Relaxed crystal structures

LuAlTeO6 (P312), relaxed in r2SCAN:
{"group": "P312", "cell": {"a": 5.001, "c": 4.786}, "sites": [["Lu", "1a", 0, 0, 0], ["Al", "1d", "1/3", "2/3", 0.5], ["Te", "1f", "2/3", "1/3", 0.5], ["O", "6l", 0.361, -0.0021, 0.2803]]}

Lu2CrO6 (P42/nnm), relaxed in r2SCAN:
{"group": "P4_2/nnm", "origin": 2, "cell": {"a": 3.982, "c": 14.542}, "sites": [["Lu", "4g", 0.75, 0.25, 0.068], ["Cr", "2a", 0.25, 0.75, 0.25], ["O", "4d", 0.25, 0.25, 0], ["O", "8m", 0.0174, 0.9826, 0.1825]]}

Lu2CrThO8 (P-42m), relaxed in r2SCAN:
{"group": "P-42m", "cell": {"a": 3.968, "c": 10.12}, "sites": [["Cr", "1a", 0, 0, 0], ["Th", "1c", 0, 0, 0.5], ["Lu", "2h", 0.5, 0.5, 0.2616], ["O", "4m", 0, 0.5, 0.3621], ["O", "4n", 0.2333, 0.2333, 0.097]]}

Lu2CrTh3O12 (P-42m), relaxed in r2SCAN:
{"group": "P-42m", "cell": {"a": 3.965, "c": 15.721}, "sites": [["Cr", "1a", 0, 0, 0], ["Th", "1b", 0.5, 0.5, 0.5], ["Th", "2g", 0, 0, 0.3217], ["Lu", "2h", 0.5, 0.5, 0.1685], ["O", "4m", 0, 0.5, 0.2332], ["O", "4m", 0, 0.5, 0.4109], ["O", "4n", 0.2334, 0.2334, 0.0625]]}

Lu2CrTh3O12 (Cmme), relaxed in r2SCAN:
{"group": "Cmme", "cell": {"a": 5.611, "b": 5.608, "c": 31.412}, "sites": [["Lu", "4g", 0, 0.25, 0.0317], ["Cr", "4g", 0, 0.75, 0.1162], ["Lu", "4g", 0, 0.25, 0.2005], ["Th", "4g", 0, 0.75, 0.2772], ["Th", "4g", 0, 0.25, 0.3664], ["Th", "4g", 0, 0.75, 0.4555], ["O", "4a", 0.25, 0, 0], ["O", "8m", 0, 0.5168, 0.0849], ["O", "8n", 0.2667, 0.25, 0.1475], ["O", "8l", 0.25, 0, 0.2329], ["O", "8l", 0.25, 0, 0.3218], ["O", "8l", 0.25, 0, 0.4109], ["O", "4b", 0.25, 0, 0.5]]}

Lu6Cr3Th11O40 (P-42m), relaxed in r2SCAN:
{"group": "P-42m", "cell": {"a": 3.966, "c": 52.707}, "sites": [["Cr", "1a", 0, 0, 0], ["Cr", "2h", 0.5, 0.5, 0.1385], ["Lu", "2h", 0.5, 0.5, 0.0504], ["Lu", "2g", 0, 0, 0.0881], ["Lu", "2g", 0, 0, 0.1887], ["Th", "2h", 0.5, 0.5, 0.2345], ["Th", "2g", 0, 0, 0.2876], ["Th", "2h", 0.5, 0.5, 0.3407], ["Th", "2g", 0, 0, 0.3938], ["Th", "2h", 0.5, 0.5, 0.4469], ["Th", "1c", 0, 0, 0.5], ["O", "4n", 0.2332, 0.2332, 0.0187], ["O", "4n", 0.2668, 0.2668, 0.1198], ["O", "4n", 0.2666, 0.2666, 0.8429], ["O", "4m", 0, 0.5, 0.0692], ["O", "4m", 0, 0.5, 0.208], ["O", "4m", 0, 0.5, 0.261], ["O", "4m", 0, 0.5, 0.3142], ["O", "4m", 0, 0.5, 0.3673], ["O", "4m", 0, 0.5, 0.4204], ["O", "4m", 0, 0.5, 0.4735]]}

Y2CrO6 (P42/nnm), relaxed in r2SCAN:
{"group": "P4_2/nnm", "origin": 2, "cell": {"a": 4.057, "c": 14.791}, "sites": [["Y", "4g", 0.75, 0.25, 0.0692], ["Cr", "2a", 0.25, 0.75, 0.25], ["O", "4d", 0.25, 0.25, 0], ["O", "8m", 0.0214, 0.9786, 0.1839]]}

Lu2CrTh3O12 (Cmmm), relaxed in r2SCAN:
{"group": "Cmmm", "cell": {"a": 5.607, "b": 5.607, "c": 31.445}, "sites": [["Th", "2a", 0, 0, 0], ["Lu", "4l", 0, 0.5, 0.0768], ["Cr", "4k", 0, 0, 0.161], ["Lu", "4l", 0, 0.5, 0.2452], ["Th", "4k", 0, 0, 0.3219], ["Th", "4l", 0, 0.5, 0.411], ["Th", "2d", 0, 0, 0.5], ["O", "8m", 0.25, 0.25, 0.0444], ["O", "8n", 0, 0.2334, 0.1298], ["O", "8o", 0.2334, 0, 0.1922], ["O", "8m", 0.25, 0.25, 0.2776], ["O", "8m", 0.25, 0.25, 0.3665], ["O", "8m", 0.25, 0.25, 0.4555]]}

Lu2CrTh3O12 (P-42m), relaxed in r2SCAN:
{"group": "P-42m", "cell": {"a": 3.967, "c": 47.101}, "sites": [["Cr", "1a", 0, 0, 0], ["Cr", "2h", 0.5, 0.5, 0.1549], ["Lu", "2h", 0.5, 0.5, 0.0563], ["Lu", "2g", 0, 0, 0.0986], ["Lu", "2g", 0, 0, 0.2112], ["Th", "2h", 0.5, 0.5, 0.2623], ["Th", "2g", 0, 0, 0.3218], ["Th", "2h", 0.5, 0.5, 0.3812], ["Th", "2g", 0, 0, 0.4406], ["Th", "1b", 0.5, 0.5, 0.5], ["O", "4n", 0.2332, 0.2332, 0.0209], ["O", "4n", 0.2669, 0.2669, 0.1341], ["O", "4n", 0.2666, 0.2666, 0.8242], ["O", "4m", 0, 0.5, 0.0775], ["O", "4m", 0, 0.5, 0.2327], ["O", "4m", 0, 0.5, 0.2921], ["O", "4m", 0, 0.5, 0.3515], ["O", "4m", 0, 0.5, 0.4109], ["O", "4m", 0, 0.5, 0.4703]]}

Lu2CrTh3O12 (Cm), relaxed in r2SCAN:
{"group": "Cm", "cell": {"a": 6.878, "b": 12.054, "c": 6.507, "beta": 111.73}, "sites": [["Cr", "2a", 0.0086, 0, -0.0018], ["Lu", "4b", -0.01, 0.3337, 0.0313], ["Th", "2a", 0.5164, 0, 0.5], ["Th", "4b", -0.0193, 0.1726, 0.4983], ["O", "2a", 0.1077, 0, 0.2797], ["O", "2a", 0.7523, 0, 0.909], ["O", "4b", 0.0875, 0.1149, 0.9138], ["O", "2a", 0.8702, 0, 0.5428], ["O", "2a", 0.4559, 0, 0.1314], ["O", "4b", 0.8186, 0.2059, 0.1272], ["O", "4b", 0.1209, 0.3299, 0.4142], ["O", "4b", 0.8709, 0.341, 0.6623]]}
